Relaxed surfaces of Ga2CoGeNi (P3m1)

Miller indices refer to the conventional cell with roughly a = 4.0 Å, c = 4.8 Å. A slab's termination, or an adsorbate's site, needn't be the most stable one. Unless it was free, the lattice is the bulk crystal's, which may come from another functional.

A (10-10) slab (4 Co, 8 Ga, 4 Ge and 4 Ni atoms), relaxed in PBEsol with the first 7 atoms held:
20
Lattice="4.0332 0 0 0 4.7696 0 0 0 26.8273" pbc="T T F"
Co 0 0.658 11.667
Ge 0 3.049 11.667
Ga 2.017 1.671 12.831
Ni 2.017 4.047 12.831
Ga 0 0.115 13.996
Co 2.017 0.658 15.16
Ge 2.017 3.049 15.16
Ga 0 0.406 6.985
Co 2.017 0.631 8.067
Ge 2.017 3.03 8.149
Ni 0 4.046 9.33
Ga 0 1.677 9.392
Ga 2.017 0.087 10.465
Ni 0 4.026 16.294
Ga 0 1.661 16.4
Ga 2.017 0.078 17.437
Co 0 0.591 18.702
Ge 0 2.985 18.795
Ni 2.017 3.914 19.575
Ga 2.017 1.519 19.767

A (11-20) slab (6 Co, 12 Ga, 6 Ge and 6 Ni atoms), relaxed in PBEsol:
30
Lattice="4.7696 0 0 0 6.9858 0 0 0 24.1031" pbc="T T F"
Ge 3.053 1.117 6.933
Ga 0.046 3.495 6.925
Ga 1.666 5.869 6.967
Co 0.643 1.182 7.064
Ni 4.061 5.835 7.132
Ga 0.114 0.009 9.048
Ga 1.674 2.318 8.969
Ge 3.045 4.64 8.984
Ni 4.045 2.342 9.102
Co 0.669 4.632 9.06
Ge 3.049 1.174 11.043
Ga 1.687 5.814 11.026
Co 0.672 1.161 11.057
Ga 0.139 3.49 11.052
Ni 4.054 5.824 11.051
Co 0.672 4.654 13.046
Ga 1.687 2.321 13.077
Ni 4.054 2.331 13.052
Ge 3.049 4.667 13.06
Ga 0.139 6.983 13.051
Co 0.669 1.139 15.043
Ni 4.045 5.835 15.001
Ge 3.045 1.147 15.119
Ga 0.114 3.502 15.055
Ga 1.674 5.811 15.134
Ni 4.061 2.342 16.971
Co 0.643 4.675 17.039
Ga 1.666 2.376 17.136
Ga 0.046 0.003 17.178
Ge 3.053 4.61 17.17

A (0001) slab (3 Co, 6 Ga, 3 Ge and 3 Ni atoms), relaxed in PBEsol with the first 5 atoms held:
15
Lattice="4.0332 0 0 -2.0166 3.4929 0 0 0 26.9507" pbc="T T F"
Ge 0 2.329 11.78
Ni 2.017 1.164 12.778
Ga 0 0 13.616
Co 0 2.329 14.158
Ga 2.017 1.164 15.171
Ge 0 2.329 7.02
Ni 2.017 1.164 7.92
Ga 0 0 8.726
Co 0 2.329 9.43
Ga 2.017 1.164 10.362
Ge 0 2.329 16.589
Ni 2.017 1.164 17.511
Ga 0 0 18.56
Co 0 2.329 18.949
Ga 2.017 1.164 19.966

A (01-11) slab (6 Co, 12 Ga, 6 Ge and 6 Ni atoms), relaxed in PBEsol with the first 14 atoms held:
30
Lattice="4.0332 0 0 -2.0166 5.9118 0 0 0 29.8637" pbc="T T F"
Co 0 3.282 11.241
Ga 2.017 4.787 11.582
Ge 0 1.363 12.646
Ni 2.017 2.857 12.996
Ga 0 4.22 13.44
Co 2.017 5.346 14.059
Ga 2.017 0.939 14.4
Ge 2.017 3.427 15.464
Ni 0 4.92 15.814
Ga 0 0.372 16.258
Co 2.017 1.498 16.877
Ga 0 3.003 17.218
Ge 0 5.491 18.282
Ni 0 1.072 18.632
Ge 2.017 3.312 7.202
Ni 0 4.702 7.518
Ga 0 0.164 7.61
Co 2.017 1.23 8.368
Ga 0 2.696 8.763
Ge 0 5.246 9.852
Ni 0 0.797 10.195
Ga 2.017 2.164 10.591
Ga 2.017 2.427 19.086
Co 0 3.558 19.685
Ga 2.017 5.036 20.014
Ge 0 1.666 21.102
Ni 2.017 3.106 21.454
Ga 0 4.302 22.142
Co 2.017 5.603 22.309
Ga 2.017 0.989 22.692

A (02-21) slab (7 Co, 14 Ga, 7 Ge and 7 Ni atoms), relaxed in PBEsol with the first 12 atoms held:
35
Lattice="4.0332 0 0 -2.0166 10.1585 0 0 0 25.5116" pbc="T T F"
Ni 2.017 5.802 11.125
Co 0 2.219 11.197
Ga 2.017 3.57 11.942
Ga 0 6.989 11.93
Ge 2.017 10.144 12.015
Ni 2.017 1.323 12.765
Co 2.017 7.899 12.837
Ga 0 2.51 13.57
Ga 0 9.25 13.582
Ge 2.017 5.665 13.655
Ni 0 7.003 14.405
Co 2.017 3.42 14.477
Ga 0 0.378 6.932
Ge 2.017 3.297 7.312
Co 2.017 0.947 7.893
Ni 0 4.573 7.993
Ga 2.017 5.864 8.474
Ga 0 2.358 8.747
Ge 0 8.908 8.699
Ni 0 0.104 9.526
Co 0 6.699 9.48
Ga 2.017 1.258 10.291
Ga 2.017 8.026 10.276
Ge 0 4.502 10.413
Ga 0 4.769 15.211
Ga 2.017 8.231 15.15
Ge 2.017 1.183 15.306
Ni 0 2.494 16.041
Co 0 9.144 16.142
Ga 0 0.259 16.904
Ga 2.017 3.441 17.005
Ge 0 6.941 17.01
Ni 2.017 8.081 17.461
Co 0 4.655 17.57
Ga 2.017 5.754 18.218

A (01-12) slab (6 Co, 12 Ga, 6 Ge and 6 Ni atoms), relaxed in PBEsol with the first 10 atoms held:
30
Lattice="4.0332 0 0 0 8.4587 0 0 0 24.0762" pbc="T T F"
Ga 0 5.834 10.949
Ga 0 0.176 10.977
Ni 2.017 4.4 10.985
Ge 0 2.876 11.152
Co 2.017 7.102 11.158
Ga 2.017 0.26 12.919
Ga 2.017 3.06 12.947
Ni 0 7.285 12.954
Co 0 1.528 13.127
Ge 2.017 5.761 13.122
Ga 0 0.088 6.823
Ga 0 2.869 6.969
Ni 2.017 7.193 7.142
Ge 0 5.678 7.198
Co 2.017 1.322 7.274
Ga 2.017 3.008 8.884
Ga 2.017 5.731 8.972
Ni 0 1.554 9.072
Ge 2.017 0.038 9.193
Co 0 4.229 9.218
Ni 2.017 1.678 14.915
Ga 0 5.888 14.905
Ga 0 3.077 14.968
Co 2.017 4.397 15.038
Ge 0 0.198 15.109
Ni 0 4.522 16.844
Ga 2.017 0.191 16.93
Co 0 7.201 16.89
Ge 2.017 3.042 17.099
Ga 2.017 5.893 17.13
